Relaxed surfaces of Mn2SnCl6 (P-31m)

Miller indices refer to the conventional cell with roughly a = 6.5 Å, c = 6.2 Å. A slab's termination, or an adsorbate's site, needn't be the most stable one. Unless it was free, the lattice is the bulk crystal's, which may come from another functional.

A (10-11) slab (36 Cl, 12 Mn and 6 Sn atoms), relaxed in r2SCAN+rVV10+U:
54
Lattice="6.5111 0 0 0 16.5963 0 0 0 25.6596" pbc="T T F"
Cl 1.947 5.949 7.18
Cl 5.203 14.247 7.18
Cl 4.077 1.132 7.716
Cl 0.821 9.43 7.716
Cl 5.346 4.76 8.286
Mn 0.154 7.1 8.281
Cl 2.09 13.058 8.286
Mn 3.41 15.398 8.281
Sn 6.266 2.19 8.684
Sn 3.011 10.488 8.684
Cl 4.453 7.891 9.007
Cl 1.197 16.189 9.007
Mn 3.236 5.683 9.278
Mn 6.492 13.981 9.278
Cl 2.238 3.476 9.859
Cl 5.494 11.774 9.859
Cl 1.333 6.999 10.409
Cl 4.588 15.297 10.409
Cl 5.372 2.122 11.206
Cl 2.116 10.42 11.206
Cl 4.209 5.49 11.714
Cl 0.954 13.788 11.714
Mn 3.199 3.244 12.121
Mn 6.454 11.542 12.121
Cl 2.103 0.974 12.365
Cl 5.358 9.272 12.365
Sn 0 6.7 12.83
Sn 3.256 14.998 12.83
Cl 1.153 4.127 13.294
Cl 4.408 12.425 13.294
Mn 0.057 1.858 13.538
Mn 3.312 10.156 13.538
Cl 2.302 7.91 13.945
Cl 5.557 16.208 13.945
Cl 4.395 2.979 14.453
Cl 1.139 11.277 14.453
Cl 5.178 6.4 15.25
Cl 1.923 14.698 15.25
Cl 1.017 1.625 15.801
Cl 4.273 9.924 15.801
Mn 3.275 7.717 16.381
Mn 0.019 16.015 16.381
Cl 2.058 5.508 16.652
Cl 5.314 13.806 16.652
Sn 3.5 2.911 16.976
Sn 0.245 11.21 16.976
Cl 4.421 0.342 17.374
Mn 6.357 6.3 17.379
Cl 1.165 8.64 17.374
Mn 3.101 14.598 17.379
Cl 5.69 3.97 17.944
Cl 2.434 12.268 17.944
Cl 4.564 7.45 18.48
Cl 1.308 15.748 18.48

A (11-20) slab (48 Cl, 16 Mn and 8 Sn atoms), relaxed in r2SCAN+rVV10+U:
72
Lattice="11.2775 0 0 0 12.176 0 0 0 26.389" pbc="T T F"
Cl 1.918 5.038 7.171
Cl 9.36 5.038 7.171
Cl 5.639 5.064 7.206
Cl 1.918 11.126 7.171
Cl 9.36 11.126 7.171
Cl 5.639 11.152 7.206
Sn 0 3.56 8.141
Sn 0 9.648 8.141
Mn 3.794 6.054 8.448
Mn 7.483 6.054 8.448
Mn 3.794 12.142 8.448
Mn 7.483 12.142 8.448
Cl 5.639 1.636 9.105
Cl 5.639 7.724 9.105
Cl 2.187 1.556 9.502
Cl 9.09 1.556 9.502
Cl 2.187 7.644 9.502
Cl 9.09 7.644 9.502
Cl 3.668 4.706 10.488
Cl 7.61 4.706 10.488
Cl 0 4.775 10.464
Cl 3.668 10.794 10.488
Cl 7.61 10.794 10.488
Cl 0 10.863 10.464
Mn 1.919 0.16 11.524
Mn 9.358 0.16 11.524
Mn 1.919 6.248 11.524
Mn 9.358 6.248 11.524
Sn 5.639 2.962 11.568
Sn 5.639 9.05 11.568
Cl 0 1.499 12.414
Cl 0 7.587 12.414
Cl 3.665 1.416 12.855
Cl 7.613 1.416 12.855
Cl 3.665 7.504 12.855
Cl 7.613 7.504 12.855
Cl 1.974 4.672 13.534
Cl 9.304 4.672 13.534
Cl 1.974 10.76 13.534
Cl 9.304 10.76 13.534
Cl 5.639 4.589 13.975
Cl 5.639 10.677 13.975
Sn 0 3.126 14.821
Sn 0 9.214 14.821
Mn 3.72 5.928 14.865
Mn 7.558 5.928 14.865
Mn 3.72 12.016 14.865
Mn 7.558 12.016 14.865
Cl 5.639 1.314 15.925
Cl 1.971 1.382 15.901
Cl 9.306 1.382 15.901
Cl 5.639 7.402 15.925
Cl 1.971 7.47 15.901
Cl 9.306 7.47 15.901
Cl 3.452 4.532 16.887
Cl 7.826 4.532 16.887
Cl 3.452 10.62 16.887
Cl 7.826 10.62 16.887
Cl 0 4.452 17.284
Cl 0 10.54 17.284
Mn 1.844 0.034 17.941
Mn 9.433 0.034 17.941
Mn 1.844 6.122 17.941
Mn 9.433 6.122 17.941
Sn 5.639 2.528 18.248
Sn 5.639 8.616 18.248
Cl 0 1.024 19.183
Cl 3.721 1.05 19.218
Cl 7.556 1.05 19.218
Cl 0 7.112 19.183
Cl 3.721 7.138 19.218
Cl 7.556 7.138 19.218

A (10-10) slab (36 Cl, 12 Mn and 6 Sn atoms), relaxed in r2SCAN+rVV10+U:
54
Lattice="6.5111 0 0 0 12.176 0 0 0 33.0758" pbc="T T F"
Cl 1.37 1.195 7.208
Cl 5.141 10.981 7.208
Mn 3.256 0 7.915
Mn 0 0 8.922
Cl 4.605 1.733 8.978
Cl 1.906 10.443 8.978
Cl 1.109 1.278 10.831
Cl 5.402 10.898 10.831
Sn 3.378 3.268 10.995
Cl 5.605 4.596 11.04
Cl 0.906 7.58 11.04
Sn 3.133 8.908 10.995
Mn 0 0 12.616
Cl 4.375 1.569 12.779
Mn 0 6.088 12.811
Cl 2.136 10.607 12.779
Cl 2.098 4.633 13.119
Cl 4.413 7.543 13.119
Cl 1.141 1.363 14.423
Cl 5.37 10.813 14.423
Mn 3.256 0 14.521
Cl 5.347 4.69 14.614
Cl 1.164 7.486 14.614
Mn 3.256 6.088 14.813
Cl 4.153 1.451 16.383
Cl 2.358 10.725 16.383
Sn 0 3.044 16.538
Sn 0 9.132 16.538
Cl 2.358 4.637 16.693
Cl 4.153 7.539 16.693
Mn 3.256 0 18.263
Cl 1.164 1.398 18.462
Cl 5.347 10.778 18.462
Mn 3.256 6.088 18.555
Cl 5.37 4.725 18.652
Cl 1.141 7.451 18.652
Cl 4.413 1.455 19.957
Cl 2.098 10.721 19.957
Mn 0 0 20.264
Cl 2.136 4.519 20.296
Cl 4.375 7.657 20.296
Mn 0 6.088 20.46
Cl 0.906 1.491 22.036
Cl 5.605 10.685 22.036
Sn 3.133 2.82 22.081
Sn 3.378 9.356 22.081
Cl 5.402 4.81 22.245
Cl 1.109 7.366 22.245
Cl 1.906 4.355 24.098
Cl 4.605 7.821 24.098
Mn 0 6.088 24.154
Mn 3.256 6.088 25.161
Cl 5.142 4.892 25.868
Cl 1.37 7.284 25.868

A (20-21) slab (36 Cl, 12 Mn and 6 Sn atoms), relaxed in r2SCAN+rVV10+U:
54
Lattice="6.5111 0 0 3.2555 13.4183 0 0 0 29.398" pbc="T T F"
Cl 4.858 10.625 7.076
Cl 3.896 6.941 7.685
Sn 5.99 8.358 8.136
Cl 7.845 13.26 8.198
Cl 5.173 3.587 8.274
Mn 3.1 11.7 8.254
Mn 3.289 4.915 9.015
Cl 8.587 9.727 9.142
Cl 7.601 5.989 9.423
Cl 2.07 2.725 9.53
Mn 6.497 3.932 10.305
Cl 4.21 12.333 10.292
Cl 5.318 8.868 10.616
Sn 3.451 0.443 10.651
Cl 4.455 5.364 11.128
Mn 3.208 10.208 11.314
Cl 5.618 1.859 11.515
Cl 7.694 11.519 12.066
Cl 2.078 8.185 12.274
Cl 7.489 4.39 12.661
Mn 6.578 9.447 13.001
Cl 2.104 0.978 13.351
Cl 4.491 10.723 13.367
Sn 3.215 5.845 13.52
Mn 6.58 2.357 13.865
Cl 5.615 7.368 14.061
Cl 4.445 3.575 14.563
Cl 5.322 0.365 14.835
Cl 7.407 9.99 15.337
Mn 3.187 1.583 15.533
Sn 3.297 11.513 15.878
Cl 1.151 2.962 16.047
Cl 2.02 6.635 16.031
Mn 6.444 7.911 16.397
Cl 5.533 12.969 16.736
Cl 4.433 9.173 17.124
Cl 5.328 5.839 17.332
Cl 4.148 2.081 17.883
Mn 3.303 7.15 18.084
Cl 8.567 11.995 18.27
Sn 6.315 3.497 18.747
Cl 7.704 8.49 18.782
Mn 3.269 0.008 19.093
Cl 2.301 5.025 19.106
Cl 1.186 1.215 19.868
Cl 5.421 11.37 19.975
Cl 4.435 7.631 20.256
Mn 3.223 12.444 20.383
Cl 4.594 0.353 21.124
Mn 3.411 5.658 21.144
Cl 5.177 4.098 21.2
Sn 7.032 9 21.262
Cl 2.615 10.418 21.713
Cl 1.653 6.733 22.322

A (2-1-12) slab (60 Cl, 20 Mn and 10 Sn atoms), relaxed in r2SCAN+rVV10+U:
90
Lattice="11.2775 0 0 0 17.8278 0 0 0 24.0176" pbc="T T F"
Cl 3.443 8.857 7.297
Cl 7.835 8.857 7.297
Cl 3.443 17.771 7.297
Cl 7.835 17.771 7.297
Cl 0 8.672 7.393
Cl 0 17.586 7.393
Sn 0 2.405 7.612
Sn 0 11.318 7.612
Cl 3.673 5.24 7.724
Cl 7.604 5.24 7.724
Cl 3.673 14.154 7.724
Cl 7.604 14.154 7.724
Cl 0 5.481 7.765
Cl 0 14.394 7.765
Mn 1.997 7.008 7.881
Mn 9.281 7.008 7.881
Mn 1.997 15.922 7.881
Mn 9.281 15.922 7.881
Cl 5.639 2.243 9.081
Cl 5.639 11.157 9.081
Cl 1.838 2.409 9.408
Cl 9.44 2.409 9.408
Cl 1.838 11.323 9.408
Cl 9.44 11.323 9.408
Sn 5.639 5.089 9.524
Sn 5.639 14.002 9.524
Mn 3.803 0.597 9.645
Mn 7.475 0.597 9.645
Mn 3.803 9.511 9.645
Mn 7.475 9.511 9.645
Cl 5.639 7.873 10.143
Cl 5.639 16.787 10.143
Cl 2.135 7.586 10.22
Cl 9.143 7.586 10.22
Cl 2.135 16.5 10.22
Cl 9.143 16.5 10.22
Cl 0 4.606 11.559
Cl 0 13.52 11.559
Mn 1.88 2.976 12.009
Mn 9.397 2.976 12.009
Cl 3.605 4.719 11.954
Cl 7.673 4.719 11.954
Sn 0 7.433 12.009
Mn 1.88 11.89 12.009
Mn 9.397 11.89 12.009
Cl 3.605 13.633 11.954
Cl 7.673 13.633 11.954
Sn 0 16.347 12.009
Cl 3.605 1.232 12.064
Cl 7.673 1.232 12.064
Cl 3.605 10.146 12.064
Cl 7.673 10.146 12.064
Cl 0 1.346 12.459
Cl 0 10.26 12.459
Cl 2.135 7.28 13.798
Cl 9.143 7.28 13.798
Cl 2.135 16.194 13.798
Cl 9.143 16.194 13.798
Cl 5.639 6.992 13.874
Cl 5.639 15.906 13.874
Mn 3.803 5.355 14.373
Mn 7.475 5.355 14.373
Mn 3.803 14.269 14.373
Mn 7.475 14.269 14.373
Sn 5.639 0.863 14.493
Sn 5.639 9.777 14.493
Cl 1.838 3.543 14.61
Cl 9.44 3.543 14.61
Cl 1.838 12.457 14.61
Cl 9.44 12.457 14.61
Cl 5.639 3.709 14.936
Cl 5.639 12.623 14.936
Mn 1.997 7.857 16.137
Mn 9.281 7.857 16.137
Mn 1.997 16.771 16.137
Mn 9.281 16.771 16.137
Cl 0 0.471 16.252
Cl 3.673 0.712 16.293
Cl 7.604 0.712 16.293
Cl 0 9.385 16.252
Cl 3.673 9.626 16.293
Cl 7.604 9.626 16.293
Sn 0 3.547 16.405
Sn 0 12.461 16.405
Cl 0 6.194 16.624
Cl 0 15.108 16.624
Cl 3.443 6.008 16.721
Cl 7.835 6.008 16.721
Cl 3.443 14.922 16.721
Cl 7.835 14.922 16.721

A (0001) slab (24 Cl, 8 Mn and 4 Sn atoms), relaxed in r2SCAN+rVV10+U:
36
Lattice="6.5111 0 0 0 11.2775 0 0 0 26.456" pbc="T T F"
Sn 6.455 0 7.398
Cl 2.129 0 8.7
Cl 5.34 1.873 8.689
Cl 5.34 9.405 8.689
Cl 2.092 3.543 8.761
Cl 5.598 5.639 8.83
Cl 2.092 7.734 8.761
Mn 0.09 3.855 10.13
Mn 0.09 7.423 10.13
Mn 3.134 1.967 10.255
Mn 3.134 9.31 10.255
Cl 4.067 0 11.461
Cl 4.489 3.571 11.579
Cl 4.489 7.706 11.579
Cl 1.076 2.012 11.656
Cl 0.998 5.639 11.737
Cl 1.076 9.266 11.656
Sn 3.34 5.639 13.175
Sn 6.425 0 13.28
Cl 2.266 0 14.707
Cl 2.175 3.63 14.8
Cl 2.175 7.648 14.8
Cl 5.279 2.075 14.873
Cl 5.279 9.203 14.873
Cl 5.697 5.639 15.005
Mn 0.121 3.672 16.21
Mn 0.121 7.605 16.21
Mn 3.166 1.783 16.317
Mn 3.166 9.494 16.317
Cl 4.173 0 17.615
Cl 1.167 2.09 17.693
Cl 1.167 9.188 17.693
Cl 4.424 3.763 17.77
Cl 1.126 5.639 17.768
Cl 4.424 7.515 17.77
Sn 3.316 5.639 19.062

A (2-1-11) slab (48 Cl, 16 Mn and 8 Sn atoms), relaxed in r2SCAN+rVV10+U:
72
Lattice="11.2775 0 0 0 13.8076 0 0 0 25.7634" pbc="T T F"
Sn 0 2.591 7.514
Cl 3.667 5.377 7.978
Cl 7.61 5.377 7.978
Cl 1.836 12.413 7.996
Cl 9.442 12.413 7.996
Cl 0 8.219 8.052
Cl 5.639 1.27 8.232
Cl 5.639 11.732 8.336
Cl 0 4.967 8.409
Mn 1.974 6.936 8.715
Mn 9.304 6.936 8.715
Mn 3.916 13.374 8.696
Mn 7.362 13.374 8.696
Cl 2.011 2.005 8.954
Cl 9.266 2.005 8.954
Cl 3.39 8.869 8.98
Cl 7.887 8.869 8.98
Sn 5.639 4.578 9.611
Sn 0 11.375 9.707
Cl 5.639 6.765 11.044
Cl 1.976 6.595 11.134
Cl 9.302 6.595 11.134
Cl 3.574 13.544 11.083
Cl 7.703 13.544 11.083
Cl 0 13.624 11.148
Mn 3.671 8.58 11.395
Mn 7.606 8.58 11.395
Mn 1.91 1.605 11.519
Mn 9.367 1.605 11.519
Cl 0 3.215 11.614
Cl 5.639 10.168 11.575
Cl 3.647 3.376 11.803
Cl 7.63 3.376 11.803
Cl 1.935 10.322 11.911
Cl 9.343 10.322 11.911
Sn 0 5.798 12.884
Sn 5.639 12.615 12.879
Cl 3.704 8.091 13.852
Cl 7.574 8.091 13.852
Cl 1.992 1.229 13.961
Cl 9.286 1.229 13.961
Cl 5.639 1.39 14.15
Mn 3.728 3 14.245
Mn 7.549 3 14.245
Cl 0 8.245 14.188
Mn 1.967 9.833 14.368
Mn 9.31 9.833 14.368
Cl 5.639 4.789 14.615
Cl 3.663 11.818 14.629
Cl 7.615 11.818 14.629
Cl 2.064 4.869 14.68
Cl 9.213 4.869 14.68
Cl 0 11.648 14.719
Sn 5.639 7.038 16.056
Sn 0 0.027 16.152
Cl 3.627 2.6 16.809
Cl 7.65 2.6 16.809
Cl 2.249 9.544 16.783
Cl 9.029 9.544 16.783
Mn 3.665 11.477 17.049
Mn 7.612 11.477 17.049
Mn 1.723 5.039 17.067
Mn 9.555 5.039 17.067
Cl 0 6.681 17.427
Cl 5.639 13.446 17.355
Cl 0 3.335 17.532
Cl 5.639 10.195 17.711
Cl 3.803 6 17.767
Cl 7.474 6 17.767
Cl 1.972 13.036 17.785
Cl 9.306 13.036 17.785
Sn 5.639 2.015 18.25
